Relaxed crystal structures

Y2Mo3O12 (Pba2), relaxed in r2SCANh:
{"group": "Pba2", "cell": {"a": 10.302, "b": 10.334, "c": 10.577}, "sites": [["Y", "4c", 0.0065, 0.1877, 0], ["Y", "4c", 0.1879, 0.5036, 0.4745], ["Mo", "4c", 0.0025, 0.7936, 0.38], ["Mo", "4c", 0.2052, 0.5117, 0.0937], ["Mo", "4c", 0.2424, 0.7561, 0.7368], ["O", "4c", 0.0063, 0.3724, 0.4283], ["O", "4c", 0.022, 0.1952, 0.2169], ["O", "4c", 0.1188, 0.1173, 0.4562], ["O", "4c", 0.1146, 0.3854, 0.0281], ["O", "4c", 0.1225, 0.8284, 0.8306], ["O", "4c", 0.1281, 0.9947, 0.0477], ["O", "4c", 0.1445, 0.181, 0.8368], ["O", "4c", 0.1546, 0.6643, 0.0421], ["O", "4c", 0.1582, 0.8475, 0.4187], ["O", "4c", 0.1701, 0.6419, 0.6366], ["O", "4c", 0.1825, 0.3742, 0.6428], ["O", "4c", 0.1922, 0.5103, 0.2581]]}

ZrSi2O6 (C2/c), relaxed in r2SCANh:
{"group": "C2/c", "cell": {"a": 9.878, "b": 9.18, "c": 5.365, "beta": 109.19}, "sites": [["Zr", "4e", 0, 0.1174, 0.25], ["Si", "8f", 0.2011, 0.4207, 0.2434], ["O", "8f", 0.1228, 0.0641, 0.6416], ["O", "8f", 0.1448, 0.2554, 0.2128], ["O", "8f", 0.1446, 0.4998, 0.9599]]}

ZrSi2O6 (C2/c), relaxed in r2SCANh:
{"group": "C2/c", "cell": {"a": 12.193, "b": 8.632, "c": 10.247, "beta": 118.05}, "sites": [["Zr", "4e", 0, 0.0402, 0.25], ["Zr", "4d", 0.25, 0.25, 0.5], ["Si", "8f", 0.0075, 0.2685, 0.9738], ["Si", "8f", 0.1934, 0.4848, 0.1933], ["O", "8f", 0.9461, 0.2315, 0.0834], ["O", "8f", 0.0204, 0.1122, 0.8994], ["O", "8f", 0.3042, 0.5749, 0.1733], ["O", "8f", 0.2355, 0.4125, 0.3521], ["O", "8f", 0.1409, 0.3498, 0.0685], ["O", "8f", 0.086, 0.6142, 0.1526]]}

SrCrO4 (P21/c), relaxed in r2SCANh:
{"group": "P2_1/c", "cell": {"a": 6.721, "b": 7.376, "c": 8.578, "beta": 126.56}, "sites": [["Sr", "4e", 0.1714, 0.1577, 0.2734], ["Cr", "4e", 0.3116, 0.665, 0.197], ["O", "4e", 0.1203, 0.6626, 0.6199], ["O", "4e", 0.2003, 0.5049, 0.2562], ["O", "4e", 0.3299, 0.602, 0.0245], ["O", "4e", 0.4087, 0.2197, 0.1223]]}
